Relaxed structures from a DFT study of As substituting for Si at the Σ5 (001) twist grain boundary in diamond-cubic Si

They can include metastable forms and reference structures, such as a clean host or a free molecule. Learned potentials proposed many of the starting structures, and made any amorphous part.

A periodic cell (AsSi251), relaxed in r2SCAN:
252
Lattice="8.6081 8.6081 0 -8.6081 8.6081 0 1.5371 -4.3035 33.903" pbc="T T T"
Si 1.14 3.512 0.18
Si 1.14 12.12 0.18
Si -6.319 10.158 0.42
Si 2.289 10.158 0.42
Si -2.649 10.708 0.69
Si 5.959 10.708 0.69
Si -1.782 5.954 0.913
Si -1.782 14.562 0.914
Si -3.616 7.389 1.309
Si 4.993 7.389 1.309
Si -7.921 8.692 1.307
Si 0.687 8.692 1.306
Si -5.449 5.952 1.7
Si 3.159 5.953 1.7
Si -4.582 10.706 1.923
Si 4.026 10.706 1.923
Si -0.911 1.555 2.193
Si -0.911 10.163 2.192
Si 0.242 3.514 2.432
Si 0.242 12.122 2.433
Si -6.941 7.287 2.927
Si 1.668 7.287 2.927
Si -1.317 5.187 3.05
Si 3.609 4.063 3.06
Si -3.725 8.905 3.142
Si 4.883 8.905 3.143
Si 3.61 12.671 3.061
Si -1.318 13.795 3.05
Si 1.777 3.25 4.257
Si -1.873 9.744 4.286
Si 6.735 9.744 4.286
Si 1.777 11.858 4.257
Si -3.234 4.717 4.365
Si 5.374 4.717 4.365
Si 0.057 6.453 4.385
Si 0.057 15.061 4.386
Si -5.38 8.111 4.464
Si 3.228 8.112 4.464
Si -6.126 9.99 5.641
Si 2.482 9.99 5.642
Si -2.542 2.94 5.696
Si -4.279 6.416 5.693
Si 4.328 6.416 5.694
Si -0.859 8.172 5.685
Si 7.749 8.172 5.686
Si -2.542 11.548 5.695
Si 0.893 4.773 5.782
Si 0.893 13.381 5.783
Si -2.589 7.329 7.043
Si 6.018 7.328 7.043
Si -4.334 10.76 7.022
Si 4.275 10.76 7.022
Si 0.834 0.483 7.063
Si -0.848 3.838 7.077
Si -5.969 5.577 7.099
Si 2.638 5.577 7.1
Si 0.833 9.091 7.063
Si -0.848 12.446 7.077
Si 3.45 3.852 8.438
Si -1.735 5.595 8.386
Si 6.873 5.595 8.386
Si -6.845 7.343 8.391
Si 1.761 7.343 8.392
Si -3.461 9.04 8.402
Si 5.146 9.039 8.402
Si 3.45 12.46 8.439
Si -0.015 2.151 8.489
Si -0.016 10.758 8.489
Si 0.015 6.458 9.715
Si 0.017 15.067 9.711
Si -1.762 1.269 9.809
Si 1.736 3.015 9.816
Si -3.449 4.758 9.764
Si 5.158 4.758 9.764
Si -5.145 8.178 9.801
Si 3.46 8.178 9.8
Si -1.762 9.874 9.812
Si 1.734 11.623 9.816
Si -2.638 3.032 11.101
Si 0.849 4.771 11.127
Si -0.833 8.126 11.14
Si 7.776 8.128 11.135
Si -2.638 11.641 11.103
Si 0.848 13.38 11.123
Si 2.591 1.281 11.158
Si -4.274 6.458 11.18
Si 4.331 6.457 11.179
Si 2.589 9.89 11.158
Si -0.892 3.835 12.419
Si -0.893 12.449 12.419
Si 0.859 0.439 12.514
Si 4.277 2.197 12.508
Si -6.065 5.666 12.505
Si 2.542 5.671 12.509
Si 0.858 9.048 12.516
Si 4.282 10.798 12.505
Si -2.482 7.226 12.562
Si 6.127 7.225 12.553
Si -3.229 9.111 13.734
Si 5.381 9.104 13.73
Si -0.057 2.155 13.817
Si 3.238 3.894 13.837
Si -0.057 10.766 13.813
Si 3.233 12.496 13.833
Si -1.775 5.357 13.942
Si 6.833 5.368 13.939
Si -6.74 7.468 13.911
Si 1.873 7.477 13.916
Si -4.882 8.3 15.049
Si -3.605 4.532 15.134
Si 5.002 4.555 15.139
Si 3.729 8.313 15.056
Si 1.32 3.421 15.151
Si 1.318 12.03 15.152
Si -1.672 1.321 15.27
Si -1.667 9.928 15.272
Si -0.241 5.098 15.768
Si -0.243 13.698 15.768
Si 0.902 -1.551 16.003
Si 0.914 7.057 16.01
Si -4.005 6.506 16.261
Si 4.58 6.513 16.278
Si -3.163 2.648 16.502
Si 5.458 2.662 16.499
Si 3.583 1.262 16.821
Si -0.698 -0.086 16.891
Si -0.681 8.532 16.892
Si 3.614 9.822 16.892
Si 1.761 2.67 17.302
Si 1.784 11.264 17.288
Si -5.954 6.46 17.467
Si 2.647 6.513 17.513
Si -2.276 7.051 17.762
Si 6.315 7.053 17.784
Si -1.135 5.088 18.023
Si 7.467 5.092 18.02
Si 0.275 1.319 18.507
Si 0.292 9.933 18.52
Si -2.699 3.42 18.638
Si 5.904 3.426 18.641
Si 2.227 4.556 18.658
As -5.129 8.322 18.728
Si 3.5 8.315 18.727
Si 2.224 13.145 18.666
Si 0.388 13.967 19.846
Si 0.392 5.366 19.85
Si -3.214 7.447 19.876
Si 5.348 7.476 19.874
Si -1.324 2.156 19.981
Si -4.617 3.879 19.961
Si 3.989 3.893 19.957
Si -1.324 10.768 19.969
Si 1.798 0.516 20.092
Si 1.853 9.108 20.056
Si 1.091 -1.401 21.235
Si 1.097 7.23 21.225
Si 2.95 2.197 21.298
Si -3.937 5.661 21.285
Si 4.679 5.672 21.283
Si -2.257 9.065 21.27
Si 6.355 9.052 21.273
Si 2.944 10.795 21.3
Si -0.481 3.836 21.372
Si -0.484 12.44 21.375
Si -0.558 -0.47 22.635
Si -5.723 6.456 22.614
Si 2.884 6.457 22.608
Si -0.559 8.132 22.628
Si 4.633 1.285 22.658
Si 1.254 3.029 22.707
Si -2.231 4.762 22.654
Si 6.373 4.76 22.653
Si 4.636 9.892 22.655
Si 1.258 11.639 22.707
Si 0.353 1.264 23.987
Si -3.117 3.026 24.002
Si 5.494 3.026 24.002
Si -6.526 4.758 24.046
Si 2.086 4.759 24.043
Si -1.396 6.458 24.033
Si 7.213 6.454 24.035
Si -4.859 8.172 23.998
Si 3.748 8.171 23.994
Si 0.349 9.873 23.984
Si -1.377 2.151 25.344
Si -1.377 10.757 25.345
Si 2.049 0.429 25.387
Si -4.812 3.876 25.404
Si 3.796 3.876 25.402
Si 0.339 5.603 25.37
Si 8.946 5.604 25.374
Si -3.134 7.311 25.359
Si 5.474 7.311 25.356
Si 2.047 9.037 25.382
Si 1.192 -1.3 26.734
Si -2.266 0.43 26.701
Si -0.519 3.876 26.721
Si 8.088 3.875 26.72
Si 4.666 5.602 26.748
Si 1.192 7.308 26.73
Si -2.265 9.037 26.703
Si 2.908 2.156 26.761
Si -3.944 5.602 26.75
Si 2.905 10.763 26.759
Si -0.554 -0.453 28.061
Si 4.646 1.28 28.103
Si 1.179 3.041 28.119
Si -2.217 4.741 28.112
Si 6.391 4.742 28.111
Si -5.683 6.456 28.073
Si 2.925 6.456 28.071
Si -0.552 8.155 28.06
Si 4.644 9.888 28.101
Si 1.178 11.649 28.119
Si 0.273 1.275 29.398
Si 0.273 9.882 29.398
Si 3.765 -0.454 29.452
Si -3.106 3.019 29.451
Si 5.503 3.02 29.451
Si -6.522 4.777 29.475
Si 2.087 4.778 29.474
Si -1.353 6.458 29.497
Si 7.255 6.458 29.497
Si 3.764 8.153 29.451
Si 2.014 0.473 30.733
Si 2.014 9.081 30.733
Si -1.415 2.115 30.808
Si 7.194 2.115 30.808
Si -4.824 3.859 30.833
Si 3.783 3.859 30.833
Si -3.147 7.245 30.823
Si 5.461 7.245 30.823
Si 0.433 -2.922 30.882
Si 0.434 5.685 30.882
Si -2.454 0.416 32.147
Si 2.856 2.148 32.133
Si -0.32 3.806 32.051
Si 8.289 3.806 32.051
Si -2.454 9.025 32.147
Si 2.856 10.756 32.133
Si -3.817 5.438 32.23
Si 4.792 5.438 32.23
Si 1.14 -1.053 32.261
Si 1.14 7.555 32.262
Si -1.968 4.6 33.378
Si 6.64 4.6 33.378
Si -0.694 -0.239 33.456
Si 4.235 0.882 33.464
Si -0.693 8.37 33.455
Si 4.235 9.49 33.464
Si 1.245 2.985 33.587
Si 1.245 11.594 33.588

A periodic cell (AsSi251), relaxed in r2SCAN:
252
Lattice="8.6081 8.6081 0 -8.6081 8.6081 0 1.5371 -4.3035 33.903" pbc="T T T"
Si 1.14 3.515 0.18
Si 1.14 12.123 0.18
Si -6.319 10.16 0.418
Si 2.289 10.161 0.418
Si -2.649 10.71 0.689
Si 5.959 10.71 0.689
Si -1.782 5.956 0.913
Si -1.782 14.564 0.913
Si -3.616 7.392 1.308
Si 4.992 7.391 1.308
Si -7.921 8.695 1.306
Si 0.687 8.695 1.305
Si -5.449 5.955 1.699
Si 3.159 5.955 1.699
Si -4.582 10.709 1.921
Si 4.026 10.709 1.921
Si -0.912 1.557 2.192
Si -0.912 10.165 2.191
Si 0.242 3.517 2.432
Si 0.242 12.125 2.432
Si -6.942 7.29 2.926
Si 1.667 7.29 2.926
Si -1.318 5.189 3.049
Si -1.319 13.797 3.05
Si 3.609 4.065 3.06
Si -3.726 8.907 3.141
Si 4.882 8.908 3.141
Si 3.609 12.673 3.059
Si 1.777 3.252 4.256
Si -1.875 9.747 4.284
Si 6.733 9.747 4.284
Si 1.777 11.86 4.256
Si -3.235 4.72 4.364
Si 5.372 4.72 4.364
Si 0.056 6.456 4.385
Si 0.056 15.064 4.385
Si -5.381 8.114 4.462
Si 3.227 8.114 4.463
Si -6.127 9.992 5.639
Si 2.481 9.993 5.641
Si -2.545 2.942 5.695
Si -4.281 6.418 5.692
Si 4.326 6.419 5.694
Si -0.861 8.176 5.684
Si 7.747 8.175 5.684
Si -2.544 11.55 5.694
Si 0.891 4.775 5.781
Si 0.892 13.383 5.781
Si -2.591 7.33 7.041
Si 6.016 7.331 7.042
Si -4.336 10.762 7.02
Si 4.273 10.763 7.022
Si 0.831 0.486 7.059
Si -0.85 3.841 7.075
Si -5.971 5.58 7.098
Si 2.635 5.58 7.099
Si 0.831 9.094 7.06
Si -0.85 12.448 7.075
Si 3.447 3.854 8.436
Si -1.737 5.597 8.385
Si 6.871 5.597 8.384
Si -6.849 7.346 8.388
Si 1.757 7.347 8.39
Si -3.464 9.041 8.399
Si 5.144 9.042 8.401
Si 3.448 12.463 8.439
Si -0.017 2.152 8.485
Si -0.016 10.76 8.488
Si 0.012 6.46 9.712
Si 0.014 15.068 9.709
Si -1.762 1.269 9.806
Si 1.731 3.017 9.813
Si -3.451 4.761 9.762
Si 5.155 4.761 9.758
Si -5.15 8.18 9.795
Si 3.456 8.181 9.796
Si -1.763 9.875 9.806
Si 1.733 11.625 9.816
Si -2.64 3.034 11.099
Si 0.846 4.773 11.124
Si -0.835 8.13 11.138
Si 7.775 8.128 11.133
Si -2.638 11.643 11.094
Si 0.844 13.382 11.124
Si 2.588 1.282 11.153
Si -4.279 6.462 11.178
Si 4.328 6.46 11.173
Si 2.587 9.891 11.158
Si -0.896 3.84 12.417
Si -0.899 12.447 12.416
Si 0.856 0.442 12.509
Si 4.276 2.2 12.497
Si -6.065 5.669 12.505
Si 2.539 5.675 12.503
Si 6.121 7.228 12.547
Si 0.856 9.045 12.515
Si 4.281 10.801 12.503
Si -2.484 7.222 12.559
Si -3.221 9.124 13.725
Si 5.378 9.104 13.73
Si -0.065 2.154 13.811
Si 3.235 3.893 13.828
Si -0.058 10.768 13.81
Si 3.231 12.497 13.834
Si -1.78 5.361 13.944
Si 6.824 5.367 13.932
Si -6.751 7.471 13.915
Si 1.872 7.474 13.916
Si -4.843 8.238 15.017
Si 1.318 3.423 15.133
Si -3.607 4.531 15.135
Si 4.99 4.564 15.131
Si 3.725 8.314 15.055
Si 1.315 12.03 15.151
Si -1.673 1.318 15.271
Si -1.66 9.918 15.275
Si -0.246 5.088 15.771
Si -0.256 13.691 15.758
Si 0.895 -1.564 16.006
Si 0.91 7.048 16.007
Si -4.018 6.479 16.297
Si 4.577 6.517 16.28
Si -3.162 2.648 16.504
Si 5.495 2.691 16.496
Si -0.698 -0.091 16.891
As 3.612 1.205 16.892
Si -0.685 8.518 16.899
Si 3.612 9.822 16.892
Si 1.729 2.691 17.293
Si 1.779 11.255 17.286
Si -5.975 6.478 17.496
Si 2.645 6.517 17.513
Si -2.279 7.048 17.785
Si 6.314 7.049 17.785
Si -1.131 5.084 18.031
Si 7.467 5.087 18.017
Si 0.279 1.31 18.514
Si 0.291 9.925 18.519
Si -2.7 3.422 18.64
Si 5.905 3.423 18.657
Si 2.233 4.56 18.659
Si 3.5 8.317 18.73
Si 2.221 13.135 18.656
Si -5.148 8.242 18.766
Si 0.393 13.965 19.844
Si 0.397 5.365 19.855
Si -3.245 7.476 19.875
Si 5.35 7.478 19.874
Si -1.322 2.161 19.977
Si -4.618 3.885 19.958
Si 3.986 3.889 19.964
Si -1.316 10.763 19.976
Si 1.842 0.519 20.064
Si 1.852 9.107 20.059
Si 1.101 -1.386 21.22
Si 1.102 7.23 21.232
Si 2.949 2.197 21.305
Si -3.93 5.668 21.281
Si 4.682 5.674 21.283
Si -2.25 9.06 21.277
Si 6.359 9.055 21.271
Si 2.946 10.798 21.299
Si -0.476 3.834 21.375
Si -0.479 12.442 21.375
Si -0.551 -0.47 22.629
Si -5.72 6.46 22.608
Si 2.889 6.458 22.612
Si -0.554 8.137 22.635
Si 4.638 1.287 22.659
Si 1.259 3.033 22.714
Si -2.229 4.762 22.653
Si 6.377 4.761 22.653
Si 4.64 9.896 22.653
Si 1.261 11.64 22.709
Si 0.354 1.264 23.988
Si -3.112 3.028 24.001
Si 5.496 3.029 24.004
Si -6.523 4.762 24.043
Si 2.087 4.762 24.047
Si -1.393 6.458 24.034
Si 7.217 6.458 24.03
Si -4.857 8.174 23.996
Si 3.753 8.175 23.994
Si 0.353 9.875 23.987
Si -1.375 2.152 25.345
Si -1.375 10.759 25.346
Si 2.052 0.431 25.385
Si -4.81 3.879 25.401
Si 3.799 3.879 25.404
Si 0.341 5.607 25.373
Si 8.949 5.607 25.372
Si -3.132 7.313 25.357
Si 5.479 7.314 25.355
Si 2.052 9.039 25.383
Si 1.194 -1.298 26.733
Si -2.263 0.431 26.703
Si -0.517 3.878 26.721
Si 8.091 3.879 26.721
Si -3.941 5.604 26.749
Si 4.669 5.605 26.748
Si 1.195 7.311 26.732
Si -2.264 9.039 26.703
Si 2.909 2.158 26.761
Si 2.909 10.767 26.759
Si -0.551 -0.45 28.061
Si 4.647 1.281 28.103
Si 1.181 3.043 28.119
Si -2.215 4.744 28.111
Si 6.393 4.744 28.112
Si -5.681 6.458 28.072
Si 2.928 6.459 28.071
Si -0.55 8.157 28.061
Si 4.647 9.89 28.101
Si 1.181 11.652 28.118
Si 0.275 1.277 29.398
Si 0.275 9.885 29.397
Si 3.766 -0.452 29.451
Si -3.104 3.022 29.45
Si 5.504 3.022 29.451
Si -6.52 4.78 29.474
Si 2.088 4.78 29.473
Si -1.351 6.46 29.497
Si 7.257 6.46 29.497
Si 3.766 8.157 29.451
Si 2.015 0.476 30.733
Si 2.015 9.084 30.733
Si -1.413 2.117 30.808
Si 7.195 2.117 30.808
Si -4.823 3.861 30.833
Si 3.785 3.861 30.832
Si -3.146 7.247 30.823
Si 5.462 7.248 30.823
Si 0.435 -2.92 30.883
Si 0.436 5.687 30.882
Si -2.453 0.419 32.147
Si 2.856 2.151 32.133
Si -0.319 3.809 32.051
Si 8.289 3.809 32.051
Si -2.453 9.027 32.147
Si 2.856 10.759 32.133
Si -3.816 5.44 32.229
Si 4.792 5.44 32.229
Si 1.141 -1.05 32.261
Si 1.141 7.558 32.261
Si -1.968 4.602 33.377
Si 6.64 4.602 33.377
Si -0.693 -0.236 33.455
Si 4.236 0.884 33.464
Si -0.693 8.372 33.455
Si 4.236 9.492 33.464
Si 1.245 2.988 33.587
Si 1.245 11.596 33.587

A periodic cell (AsSi251), relaxed in r2SCAN:
252
Lattice="8.6081 8.6081 0 -8.6081 8.6081 0 1.5371 -4.3035 33.903" pbc="T T T"
Si 1.137 3.511 0.18
Si 1.137 12.119 0.18
Si -6.322 10.156 0.419
Si 2.286 10.157 0.418
Si -2.651 10.706 0.688
Si 5.956 10.706 0.689
Si -1.785 5.952 0.912
Si -1.785 14.56 0.913
Si -3.619 7.387 1.308
Si 4.989 7.388 1.309
Si -7.924 8.691 1.306
Si 0.684 8.691 1.306
Si -5.453 5.951 1.699
Si 3.156 5.952 1.7
Si -4.585 10.705 1.921
Si 4.023 10.705 1.921
Si -0.915 1.552 2.192
Si -0.914 10.161 2.191
Si 0.238 3.512 2.432
Si 0.238 12.121 2.432
Si -6.945 7.285 2.927
Si 1.664 7.287 2.927
Si -1.322 5.185 3.049
Si 3.605 4.061 3.059
Si -3.73 8.903 3.141
Si 4.878 8.904 3.142
Si 3.605 12.67 3.059
Si -1.323 13.793 3.05
Si 1.773 3.247 4.255
Si -1.878 9.742 4.284
Si 6.729 9.742 4.285
Si 1.773 11.856 4.256
Si -3.24 4.716 4.363
Si 5.368 4.716 4.365
Si 0.052 6.451 4.384
Si 0.051 15.059 4.386
Si -5.385 8.109 4.463
Si 3.223 8.111 4.465
Si -6.133 9.987 5.64
Si 2.477 9.99 5.642
Si -2.549 2.939 5.693
Si -4.285 6.414 5.692
Si 4.321 6.415 5.694
Si -0.864 8.171 5.683
Si 7.741 8.169 5.685
Si -2.549 11.545 5.693
Si 0.887 4.77 5.78
Si 0.887 13.377 5.781
Si -2.595 7.326 7.039
Si 6.01 7.324 7.044
Si -4.341 10.758 7.018
Si 4.27 10.759 7.021
Si 0.825 0.482 7.059
Si -0.855 3.837 7.072
Si -5.975 5.575 7.097
Si 2.631 5.576 7.099
Si 0.827 9.089 7.06
Si -0.855 12.442 7.074
Si 3.443 3.849 8.434
Si -1.741 5.593 8.382
Si 6.867 5.589 8.385
Si -6.856 7.34 8.385
Si 1.754 7.343 8.391
Si -3.469 9.037 8.396
Si 5.139 9.037 8.4
Si 3.442 12.458 8.437
Si -0.027 2.148 8.485
Si -0.021 10.755 8.487
Si 0.007 6.453 9.709
Si 0.009 15.065 9.707
Si -1.771 1.265 9.807
Si 1.726 3.018 9.806
Si -3.452 4.755 9.758
Si 5.147 4.755 9.76
Si -5.156 8.175 9.788
Si 3.456 8.176 9.796
Si -1.769 9.869 9.804
Si 1.728 11.619 9.811
Si 2.563 1.27 11.14
Si -2.646 3.031 11.098
Si 0.843 4.77 11.122
Si -0.83 8.13 11.132
Si 7.765 8.122 11.131
Si -2.636 11.638 11.095
Si 0.84 13.376 11.117
Si -4.297 6.451 11.169
Si 4.329 6.456 11.175
Si 2.586 9.888 11.152
Si -0.9 3.839 12.409
Si -0.9 12.451 12.417
Si 0.843 0.437 12.509
Si 4.222 2.25 12.458
Si -6.076 5.659 12.502
Si 2.537 5.673 12.496
Si -2.463 7.154 12.521
Si 0.859 9.039 12.512
Si 4.276 10.795 12.501
Si 6.12 7.224 12.551
As -3.229 9.107 13.711
Si 5.377 9.102 13.728
Si -0.066 2.157 13.81
Si 3.219 3.907 13.848
Si -0.057 10.763 13.796
Si 3.225 12.488 13.829
Si 6.828 5.369 13.939
Si -6.739 7.473 13.895
Si 1.872 7.471 13.914
Si -1.783 5.342 13.958
Si -3.621 4.53 15.139
Si 4.998 4.554 15.134
Si -4.908 8.291 15.081
Si 3.725 8.311 15.054
Si 1.308 12.026 15.149
Si 1.307 3.416 15.151
Si -1.673 1.317 15.268
Si -1.635 9.957 15.304
Si -0.246 5.088 15.778
Si -0.241 13.708 15.759
Si 0.915 -1.546 16
Si 0.912 7.047 16.004
Si -4.011 6.498 16.275
Si 4.579 6.513 16.277
Si -3.163 2.647 16.501
Si 5.439 2.665 16.496
Si -0.688 -0.082 16.89
Si 3.617 1.222 16.896
Si -0.683 8.51 16.903
Si 3.611 9.821 16.889
Si 1.777 2.655 17.286
Si 1.781 11.261 17.284
Si -5.954 6.511 17.503
Si 2.646 6.507 17.512
Si -2.289 7.054 17.788
Si 6.317 7.061 17.779
Si -1.141 5.092 18.027
Si 7.471 5.102 18.015
Si 0.29 1.317 18.514
Si 0.294 9.928 18.517
Si -2.701 3.419 18.638
Si 5.914 3.426 18.637
Si 2.227 4.543 18.648
Si 2.231 13.153 18.641
Si -5.106 8.31 18.726
Si 3.5 8.311 18.724
Si 0.396 5.357 19.847
Si 0.398 13.968 19.838
Si -3.258 7.476 19.877
Si 5.351 7.477 19.871
Si -1.319 2.156 19.971
Si -4.619 3.888 19.953
Si 3.99 3.888 19.952
Si -1.32 10.763 19.968
Si 1.854 0.499 20.052
Si 1.856 9.105 20.055
Si 1.102 -1.381 21.22
Si 1.1 7.227 21.223
Si 2.95 2.19 21.294
Si -3.928 5.666 21.28
Si 4.683 5.669 21.277
Si -2.25 9.056 21.271
Si 6.359 9.054 21.269
Si 2.949 10.798 21.294
Si -0.479 3.831 21.372
Si -0.477 12.441 21.366
Si -0.552 -0.473 22.628
Si 6.379 4.759 22.649
Si -5.722 6.454 22.606
Si 2.888 6.454 22.605
Si -0.553 8.135 22.63
Si 4.639 1.286 22.653
Si 1.263 3.029 22.705
Si -2.231 4.759 22.652
Si 4.641 9.895 22.651
Si 1.261 11.638 22.704
Si 0.355 1.263 23.983
Si -3.112 3.025 24.002
Si 5.497 3.026 24
Si -6.523 4.758 24.042
Si 2.087 4.758 24.042
Si -1.393 6.456 24.031
Si 7.217 6.456 24.029
Si -4.858 8.171 23.991
Si 3.751 8.172 23.99
Si 0.354 9.872 23.983
Si -1.373 2.149 25.343
Si -1.374 10.757 25.343
Si 2.052 0.428 25.383
Si -4.811 3.876 25.402
Si 3.799 3.876 25.401
Si 0.341 5.604 25.371
Si 8.948 5.604 25.371
Si -3.133 7.31 25.355
Si 5.476 7.31 25.353
Si 2.052 9.036 25.381
Si 1.194 -1.3 26.731
Si -2.264 0.428 26.7
Si -0.517 3.875 26.72
Si 8.09 3.875 26.72
Si -3.942 5.601 26.748
Si 4.667 5.602 26.747
Si 1.194 7.308 26.73
Si -2.264 9.036 26.7
Si 2.909 2.155 26.759
Si 2.908 10.763 26.759
Si -0.552 -0.454 28.06
Si 4.647 1.279 28.101
Si 1.18 3.041 28.119
Si -2.217 4.741 28.111
Si 6.391 4.741 28.111
Si -5.682 6.455 28.072
Si 2.926 6.455 28.071
Si -0.552 8.154 28.059
Si 4.647 9.887 28.101
Si 1.179 11.648 28.119
Si 0.273 1.274 29.397
Si -3.105 3.018 29.45
Si 3.765 8.153 29.45
Si 0.272 9.882 29.397
Si 3.765 -0.455 29.45
Si 5.503 3.019 29.45
Si -6.522 4.777 29.474
Si 2.087 4.777 29.473
Si -1.353 6.457 29.496
Si 7.255 6.457 29.497
Si 2.013 0.472 30.732
Si 2.013 9.08 30.732
Si -1.415 2.114 30.808
Si 7.193 2.114 30.808
Si -4.825 3.857 30.832
Si 3.783 3.858 30.832
Si -3.147 7.244 30.822
Si 5.461 7.244 30.822
Si 0.433 -2.924 30.882
Si 0.434 5.684 30.881
Si -2.456 0.415 32.147
Si 2.854 2.147 32.133
Si -0.321 3.805 32.05
Si 8.287 3.805 32.051
Si -2.456 9.023 32.147
Si 2.854 10.755 32.132
Si -3.818 5.436 32.229
Si 4.79 5.437 32.229
Si 1.139 -1.054 32.261
Si 1.139 7.554 32.26
Si -1.97 4.598 33.377
Si 6.638 4.598 33.378
Si -0.695 -0.24 33.455
Si 4.233 0.88 33.464
Si -0.695 8.368 33.454
Si 4.233 9.488 33.463
Si 1.243 2.984 33.587
Si 1.242 11.592 33.587
